Relaxed structures: I-42d CuAlSe2(101) on P-3m1 HfSe2(0001)

3 cells of CuAlSe2(101) on 8 of HfSe2(0001), with [11-1] along [1-100]; the film is strained by −1.4% and −4.0% in the plane and +2.6% along its normal. The learned potential PET-MAD placed the film on the substrate, for up to three pairs of terminations. DFT then relaxed up to 6 Å on each side of the interface, with the rest of the substrate held and the rest of the film rigid, and the same atoms of each slab alone.

The interface (30 Al, 30 Cu, 32 Hf and 124 Se atoms), relaxed in r2SCAN+rVV10:
216
Lattice="0 6.5034 0 -15.0191 0 0 0 0 64" pbc="T T F"
Se -13.144 1.083 7.615
Se -9.389 1.083 7.615
Se -5.635 1.083 7.615
Se -1.88 1.083 7.615
Se -11.267 4.334 7.615
Se -7.512 4.334 7.615
Se -3.757 4.334 7.615
Se -0.003 4.334 7.615
Hf -13.146 3.245 9.17
Hf -9.391 3.245 9.17
Hf -5.636 3.245 9.17
Hf -1.881 3.245 9.17
Hf -11.268 6.497 9.17
Hf -7.514 6.497 9.17
Hf -3.759 6.497 9.17
Hf -0.004 6.497 9.17
Se -11.266 2.17 10.72
Se -7.511 2.17 10.72
Se -3.756 2.17 10.72
Se -0.002 2.17 10.72
Se -13.143 5.422 10.72
Se -9.389 5.422 10.72
Se -5.634 5.422 10.72
Se -1.879 5.422 10.72
Se -13.142 1.084 13.827
Se -9.387 1.084 13.827
Se -5.632 1.084 13.827
Se -1.877 1.084 13.827
Se -11.264 4.336 13.827
Se -7.51 4.336 13.827
Se -3.755 4.336 13.827
Se 0 4.336 13.827
Hf -11.264 0 15.382
Hf -7.51 0 15.382
Hf -3.755 0 15.382
Hf 0 0 15.382
Hf -13.142 3.252 15.382
Hf -9.387 3.252 15.382
Hf -5.632 3.252 15.382
Hf -1.877 3.252 15.382
Se -11.264 2.168 16.937
Se -7.51 2.168 16.937
Se -3.755 2.168 16.937
Se 0 2.168 16.937
Se -13.142 5.419 16.937
Se -9.387 5.419 16.937
Se -5.632 5.419 16.937
Se -1.877 5.419 16.937
Se -13.142 1.084 20.017
Se -9.387 1.084 20.017
Se -5.632 1.084 20.017
Se -1.877 1.084 20.017
Se -11.264 4.336 20.017
Se -7.51 4.336 20.017
Se -3.755 4.336 20.017
Se 0 4.336 20.017
Hf -11.264 0 21.572
Hf -7.51 0 21.572
Hf -3.755 0 21.572
Hf 0 0 21.572
Hf -13.142 3.252 21.572
Hf -9.387 3.252 21.572
Hf -5.632 3.252 21.572
Hf -1.877 3.252 21.572
Se -11.264 2.168 23.127
Se -7.51 2.168 23.127
Se -3.755 2.168 23.127
Se 0 2.168 23.127
Se -13.142 5.419 23.127
Se -9.387 5.419 23.127
Se -5.632 5.419 23.127
Se -1.877 5.419 23.127
Se -9.348 1.046 26.226
Se -13.131 1.083 26.207
Se -5.625 1.064 26.229
Se -1.847 1.079 26.185
Se -14.978 4.315 26.19
Se -11.233 4.347 26.208
Se -7.483 4.338 26.242
Se -3.768 4.319 26.202
Hf -3.712 0 27.74
Hf -9.362 3.227 27.746
Hf -1.869 3.255 27.727
Hf -11.267 0.01 27.762
Hf -5.602 3.226 27.792
Hf -13.108 3.259 27.755
Hf -15.004 6.483 27.75
Hf -7.479 6.489 27.804
Se -7.497 2.148 29.326
Se -11.232 2.176 29.279
Se -3.716 2.155 29.334
Se -0.001 2.17 29.348
Se -13.128 5.416 29.339
Se -1.835 5.393 29.254
Se -9.403 5.403 29.389
Se -5.575 5.41 29.367
Cu -14.817 2.278 31.808
Cu -9.519 4.893 31.803
Cu -5.282 5.303 31.872
Se -12.644 1.6 32.093
Se -3.018 6.103 32.057
Se -7.421 3.944 32.157
Cu -3.337 4.131 33.2
Cu -13.218 6.242 33.333
Cu -8.095 2.048 33.358
Se -1.442 2.684 33.423
Se -11.277 4.87 33.405
Se -6.288 0.561 33.504
Al -2.066 0.421 34.03
Al -11.949 2.636 34.041
Al -6.91 4.888 34.24
Se -9.89 1.628 34.775
Se -14.998 5.924 34.763
Se -4.884 3.786 34.918
Al -5.339 1.532 35.445
Al -0.38 3.669 35.376
Al -10.365 5.889 35.396
Se -13.339 2.67 36.003
Se -3.313 0.496 36.062
Se -8.377 4.811 36.095
Cu -13.873 0.416 36.661
Cu -8.858 2.556 36.712
Cu -3.811 4.79 36.772
Se -6.805 1.516 37.321
Se -1.798 3.684 37.321
Se -11.811 5.852 37.321
Cu -2.35 1.461 37.982
Cu -12.363 3.629 37.982
Cu -7.356 5.796 37.982
Se -0.29 0.435 38.618
Se -10.303 2.603 38.618
Se -5.297 4.77 38.618
Al -10.841 0.391 39.235
Al -5.835 2.558 39.235
Al -0.829 4.726 39.235
Se -3.806 1.508 39.878
Se -13.819 3.676 39.878
Se -8.813 5.844 39.878
Al -14.332 1.466 40.536
Al -9.325 3.634 40.536
Al -4.319 5.802 40.536
Se -12.296 0.406 41.134
Se -7.289 2.574 41.134
Se -2.283 4.742 41.134
Cu -7.838 0.356 41.815
Cu -2.832 2.524 41.815
Cu -12.844 4.692 41.815
Se -0.777 1.472 42.425
Se -10.79 3.64 42.425
Se -5.783 5.808 42.425
Cu -11.341 1.417 43.087
Cu -6.335 3.585 43.087
Cu -1.328 5.753 43.087
Se -9.282 0.391 43.723
Se -4.275 2.559 43.723
Se -14.288 4.727 43.723
Al -4.814 0.347 44.339
Al -14.826 2.515 44.339
Al -9.82 4.683 44.339
Se -12.798 1.464 44.982
Se -7.791 3.632 44.982
Se -2.785 5.8 44.982
Al -8.304 1.423 45.64
Al -3.298 3.591 45.64
Al -13.31 5.758 45.64
Se -6.268 0.362 46.238
Se -1.262 2.53 46.238
Se -11.274 4.698 46.238
Cu -1.81 0.313 46.919
Cu -11.823 2.481 46.919
Cu -6.817 4.649 46.919
Se -9.768 1.429 47.529
Se -4.762 3.597 47.529
Se -14.775 5.765 47.529
Cu -5.313 1.374 48.191
Cu -0.307 3.542 48.191
Cu -10.32 5.709 48.191
Se -3.254 0.348 48.827
Se -13.267 2.516 48.827
Se -8.26 4.683 48.827
Al -13.805 0.303 49.443
Al -8.799 2.471 49.443
Al -3.792 4.639 49.443
Se -6.77 1.421 50.086
Se -1.764 3.589 50.086
Se -11.776 5.757 50.086
Al -2.276 1.379 50.744
Al -12.289 3.547 50.744
Al -7.282 5.715 50.744
Se -0.249 0.294 51.323
Se -10.262 2.462 51.323
Se -5.255 4.63 51.323
Cu -10.713 0.228 52.049
Cu -5.707 2.396 52.049
Cu -0.7 4.564 52.049
Se -3.7 1.265 52.643
Se -13.713 3.433 52.643
Se -8.707 5.601 52.643
Cu -14.469 1.212 53.398
Cu -9.462 3.38 53.398
Cu -4.456 5.547 53.398
Se -12.318 0.189 53.802
Se -7.311 2.357 53.802
Se -2.305 4.525 53.802
Al -7.709 0.115 54.596
Al -2.703 2.283 54.596
Al -12.716 4.451 54.596
Al -10.724 1.29 55.115
Al -5.718 3.458 55.115
Al -0.712 5.626 55.115
Se -0.666 1.409 55.421
Se -10.679 3.576 55.421
Se -5.672 5.744 55.421
Se -9.202 0.158 56.39
Se -4.195 2.326 56.39
Se -14.208 4.494 56.39

The strained slab of I-42d CuAlSe2(101) alone (30 Al, 30 Cu and 60 Se atoms), relaxed in r2SCAN+rVV10:
120
Lattice="0 6.5034 0 -15.0191 0 0 0 0 38.4" pbc="T T F"
Se -12.458 1.713 6.931
Se -7.453 3.88 6.931
Se -2.445 6.049 6.931
Cu -4.48 0.084 7.68
Cu -14.493 2.253 7.679
Cu -9.486 4.419 7.681
Cu -13.301 0.023 8.294
Cu -8.294 2.19 8.294
Cu -3.287 4.358 8.294
Se -6.473 0.573 8.642
Se -1.467 2.741 8.642
Se -11.48 4.909 8.642
Al -1.949 0.415 9.075
Al -11.962 2.583 9.075
Al -6.955 4.751 9.075
Se -9.9 1.607 9.881
Se -4.894 3.775 9.88
Se -14.906 5.943 9.881
Al -5.322 1.519 10.519
Al -0.316 3.687 10.519
Al -10.329 5.854 10.519
Se -3.29 0.457 11.094
Se -13.302 2.625 11.094
Se -8.296 4.793 11.094
Cu -13.846 0.412 11.797
Cu -8.84 2.579 11.797
Cu -3.834 4.747 11.797
Se -6.793 1.495 12.399
Se -1.787 3.663 12.399
Se -11.8 5.831 12.399
Cu -2.339 1.44 13.061
Cu -12.351 3.608 13.061
Cu -7.345 5.776 13.061
Se -0.279 0.414 13.697
Se -10.292 2.582 13.697
Se -5.286 4.75 13.697
Al -10.83 0.37 14.313
Al -5.824 2.537 14.313
Al -0.818 4.705 14.313
Se -3.795 1.487 14.956
Se -13.808 3.655 14.956
Se -8.802 5.823 14.956
Al -14.32 1.446 15.614
Al -9.314 3.613 15.614
Al -4.308 5.781 15.614
Se -12.285 0.385 16.212
Se -7.278 2.553 16.212
Se -2.272 4.721 16.212
Cu -7.827 0.336 16.893
Cu -2.821 2.503 16.893
Cu -12.833 4.671 16.893
Se -0.766 1.452 17.503
Se -10.778 3.62 17.503
Se -5.772 5.787 17.503
Cu -11.33 1.397 18.165
Cu -6.324 3.564 18.165
Cu -1.317 5.732 18.165
Se -9.271 0.37 18.801
Se -4.264 2.538 18.801
Se -14.277 4.706 18.801
Al -4.803 0.326 19.418
Al -14.815 2.494 19.418
Al -9.809 4.662 19.418
Se -12.787 1.444 20.06
Se -7.78 3.611 20.06
Se -2.774 5.779 20.06
Al -8.293 1.402 20.718
Al -3.286 3.57 20.718
Al -13.299 5.738 20.718
Se -6.257 0.342 21.316
Se -1.25 2.509 21.316
Se -11.263 4.677 21.316
Cu -1.799 0.292 21.997
Cu -11.812 2.46 21.997
Cu -6.806 4.628 21.997
Se -9.757 1.408 22.608
Se -4.751 3.576 22.608
Se -14.763 5.744 22.608
Cu -5.302 1.353 23.269
Cu -0.296 3.521 23.269
Cu -10.309 5.689 23.269
Se -3.243 0.327 23.905
Se -13.256 2.495 23.905
Se -8.249 4.663 23.905
Al -13.794 0.283 24.522
Al -8.788 2.45 24.522
Al -3.781 4.618 24.522
Se -6.759 1.4 25.164
Se -1.753 3.568 25.164
Se -11.765 5.736 25.164
Al -2.265 1.359 25.822
Al -12.278 3.526 25.822
Al -7.271 5.694 25.822
Se -0.238 0.273 26.401
Se -10.251 2.441 26.401
Se -5.244 4.609 26.401
Cu -10.702 0.207 27.127
Cu -5.696 2.375 27.127
Cu -0.689 4.543 27.127
Se -3.689 1.244 27.721
Se -13.702 3.412 27.721
Se -8.695 5.58 27.721
Cu -14.457 1.191 28.476
Cu -9.451 3.359 28.476
Cu -4.445 5.527 28.476
Se -12.307 0.169 28.88
Se -7.3 2.336 28.88
Se -2.294 4.504 28.88
Al -7.698 0.094 29.674
Al -2.692 2.262 29.674
Al -12.705 4.43 29.674
Al -10.713 1.269 30.193
Al -5.707 3.437 30.193
Al -0.701 5.605 30.193
Se -0.655 1.388 30.499
Se -10.668 3.556 30.499
Se -5.661 5.723 30.499
Se -9.191 0.137 31.468
Se -4.184 2.305 31.468
Se -14.197 4.473 31.468

The interface (30 Al, 30 Cu, 32 Hf and 124 Se atoms), relaxed in r2SCAN+rVV10:
216
Lattice="0 6.5034 0 -15.0191 0 0 0 0 64" pbc="T T F"
Se -13.144 1.083 7.36
Se -9.389 1.083 7.36
Se -5.635 1.083 7.36
Se -1.88 1.083 7.36
Se -11.267 4.334 7.36
Se -7.512 4.334 7.36
Se -3.757 4.334 7.36
Se -0.003 4.334 7.36
Hf -13.146 3.245 8.914
Hf -9.391 3.245 8.914
Hf -5.636 3.245 8.914
Hf -1.881 3.245 8.914
Hf -11.268 6.497 8.914
Hf -7.514 6.497 8.914
Hf -3.759 6.497 8.914
Hf -0.004 6.497 8.914
Se -11.266 2.17 10.465
Se -7.511 2.17 10.465
Se -3.756 2.17 10.465
Se -0.002 2.17 10.465
Se -13.143 5.422 10.465
Se -9.389 5.422 10.465
Se -5.634 5.422 10.465
Se -1.879 5.422 10.465
Se -13.142 1.084 13.571
Se -9.387 1.084 13.571
Se -5.632 1.084 13.571
Se -1.877 1.084 13.571
Se -11.264 4.336 13.571
Se -7.51 4.336 13.571
Se -3.755 4.336 13.571
Se 0 4.336 13.571
Hf -11.264 0 15.126
Hf -7.51 0 15.126
Hf -3.755 0 15.126
Hf 0 0 15.126
Hf -13.142 3.252 15.126
Hf -9.387 3.252 15.126
Hf -5.632 3.252 15.126
Hf -1.877 3.252 15.126
Se -11.264 2.168 16.681
Se -7.51 2.168 16.681
Se -3.755 2.168 16.681
Se 0 2.168 16.681
Se -13.142 5.419 16.681
Se -9.387 5.419 16.681
Se -5.632 5.419 16.681
Se -1.877 5.419 16.681
Se -13.142 1.084 19.761
Se -9.387 1.084 19.761
Se -5.632 1.084 19.761
Se -1.877 1.084 19.761
Se -11.264 4.336 19.761
Se -7.51 4.336 19.761
Se -3.755 4.336 19.761
Se 0 4.336 19.761
Hf -11.264 0 21.316
Hf -7.51 0 21.316
Hf -3.755 0 21.316
Hf 0 0 21.316
Hf -13.142 3.252 21.316
Hf -9.387 3.252 21.316
Hf -5.632 3.252 21.316
Hf -1.877 3.252 21.316
Se -11.264 2.168 22.871
Se -7.51 2.168 22.871
Se -3.755 2.168 22.871
Se 0 2.168 22.871
Se -13.142 5.419 22.871
Se -9.387 5.419 22.871
Se -5.632 5.419 22.871
Se -1.877 5.419 22.871
Se -13.123 1.086 25.956
Se -9.382 1.096 25.965
Se -5.612 1.089 25.974
Se -1.884 1.086 25.97
Se -11.254 4.343 25.964
Se -7.494 4.341 25.963
Se -3.745 4.345 25.98
Se 0 4.334 25.958
Hf -15.01 0.003 27.503
Hf -11.256 0.006 27.525
Hf -7.501 0.01 27.513
Hf -13.136 3.257 27.514
Hf -9.378 3.266 27.521
Hf -5.625 3.256 27.53
Hf -1.87 3.252 27.529
Hf -3.747 0.004 27.551
Se -14.997 2.159 29.055
Se -11.258 2.177 29.094
Se -7.511 2.179 29.074
Se -3.746 2.177 29.104
Se -13.143 5.423 29.07
Se -9.368 5.432 29.072
Se -5.631 5.42 29.089
Se -1.858 5.424 29.096
Se -6.192 0.942 32.113
Se -1.25 3.139 32.138
Se -11.238 5.277 32.122
Se -9.537 1.953 33.069
Se -4.532 4.125 33.072
Se -14.552 6.308 33.064
Al -1.372 1.193 33.323
Al -11.381 3.339 33.31
Al -6.367 5.518 33.317
Al -5.175 2.02 33.921
Al -0.175 4.202 33.92
Al -10.186 6.35 33.915
Se -3.224 0.81 34.69
Se -13.242 2.983 34.677
Se -8.229 5.146 34.677
Cu -13.8 0.692 35.146
Cu -8.793 2.855 35.146
Cu -3.788 5.023 35.15
Se -6.63 1.97 35.844
Se -1.624 4.142 35.847
Se -11.637 6.308 35.842
Cu -2.12 1.899 36.495
Cu -12.138 4.065 36.49
Cu -7.132 6.232 36.491
Se -0.091 0.815 37.159
Se -10.106 2.983 37.157
Se -5.101 5.151 37.159
Al -10.621 0.759 37.774
Al -5.614 2.927 37.774
Al -0.608 5.095 37.774
Se -3.586 1.877 38.416
Se -13.598 4.045 38.416
Se -8.592 6.213 38.416
Al -14.111 1.835 39.074
Al -9.105 4.003 39.074
Al -4.098 6.171 39.074
Se -12.075 0.775 39.673
Se -7.069 2.943 39.673
Se -2.062 5.111 39.673
Cu -7.617 0.726 40.353
Cu -2.611 2.893 40.353
Cu -12.624 5.061 40.353
Se -0.556 1.842 40.964
Se -10.569 4.01 40.964
Se -5.563 6.177 40.964
Cu -11.12 1.786 41.625
Cu -6.114 3.954 41.625
Cu -1.108 6.122 41.625
Se -9.061 0.76 42.261
Se -4.055 2.928 42.261
Se -14.067 5.096 42.261
Al -4.593 0.716 42.878
Al -14.606 2.884 42.878
Al -9.599 5.052 42.878
Se -12.577 1.833 43.52
Se -7.571 4.001 43.52
Se -2.564 6.169 43.52
Al -8.083 1.792 44.179
Al -3.077 3.96 44.179
Al -13.09 6.128 44.179
Se -6.047 0.732 44.777
Se -1.041 2.899 44.777
Se -11.054 5.067 44.777
Cu -1.589 0.682 45.457
Cu -11.602 2.85 45.457
Cu -6.596 5.018 45.457
Se -9.548 1.798 46.068
Se -4.541 3.966 46.068
Se -14.554 6.134 46.068
Cu -5.093 1.743 46.73
Cu -0.086 3.911 46.73
Cu -10.099 6.078 46.73
Se -3.033 0.717 47.366
Se -13.046 2.885 47.366
Se -8.04 5.052 47.366
Al -13.584 0.673 47.982
Al -8.578 2.84 47.982
Al -3.572 5.008 47.982
Se -6.549 1.79 48.625
Se -1.543 3.958 48.625
Se -11.556 6.126 48.625
Al -2.055 1.748 49.283
Al -12.068 3.916 49.283
Al -7.062 6.084 49.283
Se -0.019 0.688 49.881
Se -10.032 2.856 49.881
Se -5.026 5.024 49.881
Cu -10.581 0.638 50.562
Cu -5.574 2.806 50.562
Cu -0.568 4.974 50.562
Se -3.52 1.755 51.172
Se -13.533 3.922 51.172
Se -8.526 6.09 51.172
Cu -14.049 1.682 51.817
Cu -9.043 3.85 51.817
Cu -4.037 6.018 51.817
Se -12.002 0.655 52.483
Se -6.996 2.823 52.483
Se -1.99 4.991 52.483
Al -7.52 0.607 53.083
Al -2.514 2.775 53.083
Al -12.527 4.943 53.083
Se -0.496 1.642 53.697
Se -10.508 3.81 53.697
Se -5.502 5.978 53.697
Al -11.11 1.631 54.517
Al -6.104 3.799 54.517
Al -1.098 5.966 54.517
Se -9.049 0.418 54.916
Se -4.043 2.586 54.916
Se -14.056 4.754 54.916
Cu -3.937 0.194 55.299
Cu -13.95 2.362 55.299
Cu -8.943 4.53 55.299
Cu -13.08 0.037 55.868
Cu -8.074 2.205 55.868
Cu -3.068 4.373 55.868
Se -12.105 1.887 56.649
Se -7.099 4.055 56.649
Se -2.093 6.223 56.649

The strained slab of I-42d CuAlSe2(101) alone (30 Al, 30 Cu and 60 Se atoms), relaxed in r2SCAN+rVV10:
120
Lattice="0 6.5034 0 -15.0191 0 0 0 0 38.4" pbc="T T F"
Se -6.183 0.939 6.91
Se -1.176 3.106 6.91
Se -11.189 5.274 6.91
Se -9.531 1.967 7.928
Se -4.524 4.135 7.928
Se -14.537 6.302 7.928
Al -11.364 3.367 8.15
Al -1.351 1.199 8.15
Al -6.358 5.535 8.15
Al -5.178 2.018 8.729
Al -0.171 4.186 8.729
Al -10.184 6.353 8.729
Se -3.215 0.823 9.506
Se -13.228 2.991 9.506
Se -8.221 5.159 9.506
Cu -13.779 0.704 9.996
Cu -8.773 2.872 9.995
Cu -3.767 5.039 9.995
Se -6.614 1.969 10.669
Se -1.608 4.136 10.669
Se -11.621 6.304 10.669
Cu -2.11 1.898 11.319
Cu -12.122 4.066 11.319
Cu -7.116 6.233 11.319
Se -0.083 0.811 11.993
Se -10.096 2.979 11.993
Se -5.09 5.146 11.993
Al -10.603 0.751 12.602
Al -5.597 2.919 12.602
Al -0.59 5.087 12.602
Se -3.568 1.868 13.245
Se -13.581 4.036 13.245
Se -8.574 6.204 13.245
Al -14.093 1.827 13.903
Al -9.087 3.995 13.903
Al -4.08 6.162 13.903
Se -12.057 0.766 14.501
Se -7.051 2.934 14.501
Se -2.045 5.102 14.501
Cu -7.6 0.717 15.182
Cu -2.593 2.885 15.182
Cu -12.606 5.052 15.182
Se -0.539 1.833 15.793
Se -10.551 4.001 15.793
Se -5.545 6.169 15.793
Cu -11.103 1.778 16.454
Cu -6.096 3.945 16.454
Cu -1.09 6.113 16.454
Se -9.043 0.752 17.09
Se -4.037 2.92 17.09
Se -14.05 5.087 17.09
Al -4.575 0.707 17.707
Al -14.588 2.875 17.707
Al -9.582 5.043 17.707
Se -12.559 1.825 18.349
Se -7.553 3.993 18.349
Se -2.547 6.16 18.349
Al -8.066 1.783 19.007
Al -3.059 3.951 19.007
Al -13.072 6.119 19.007
Se -6.029 0.723 19.605
Se -1.023 2.891 19.605
Se -11.036 5.058 19.605
Cu -1.572 0.673 20.286
Cu -11.585 2.841 20.286
Cu -6.578 5.009 20.286
Se -9.53 1.789 20.897
Se -4.524 3.957 20.897
Se -14.536 6.125 20.897
Cu -5.075 1.734 21.558
Cu -0.069 3.902 21.558
Cu -10.082 6.07 21.558
Se -3.016 0.708 22.194
Se -13.028 2.876 22.194
Se -8.022 5.044 22.194
Al -13.567 0.664 22.811
Al -8.56 2.832 22.811
Al -3.554 4.999 22.811
Se -6.532 1.781 23.453
Se -1.525 3.949 23.453
Se -11.538 6.117 23.453
Al -2.038 1.74 24.111
Al -12.051 3.908 24.111
Al -7.044 6.075 24.111
Se -0.002 0.679 24.71
Se -10.014 2.847 24.71
Se -5.008 5.015 24.71
Cu -10.563 0.63 25.39
Cu -5.557 2.798 25.39
Cu -0.551 4.965 25.39
Se -3.502 1.746 26.001
Se -13.515 3.914 26.001
Se -8.509 6.082 26.001
Cu -14.032 1.673 26.646
Cu -9.025 3.841 26.646
Cu -4.019 6.009 26.646
Se -11.985 0.646 27.312
Se -6.979 2.814 27.312
Se -1.972 4.982 27.312
Al -7.503 0.599 27.912
Al -2.496 2.766 27.912
Al -12.509 4.934 27.912
Se -0.478 1.633 28.525
Se -10.491 3.801 28.525
Se -5.484 5.969 28.525
Al -11.093 1.622 29.346
Al -6.086 3.79 29.346
Al -1.08 5.958 29.346
Se -9.032 0.41 29.744
Se -4.025 2.578 29.744
Se -14.038 4.745 29.744
Cu -3.919 0.186 30.128
Cu -13.932 2.353 30.128
Cu -8.926 4.521 30.128
Cu -13.063 0.028 30.697
Cu -8.056 2.196 30.697
Cu -3.05 4.364 30.697
Se -12.088 1.878 31.478
Se -7.081 4.046 31.478
Se -2.075 6.214 31.478
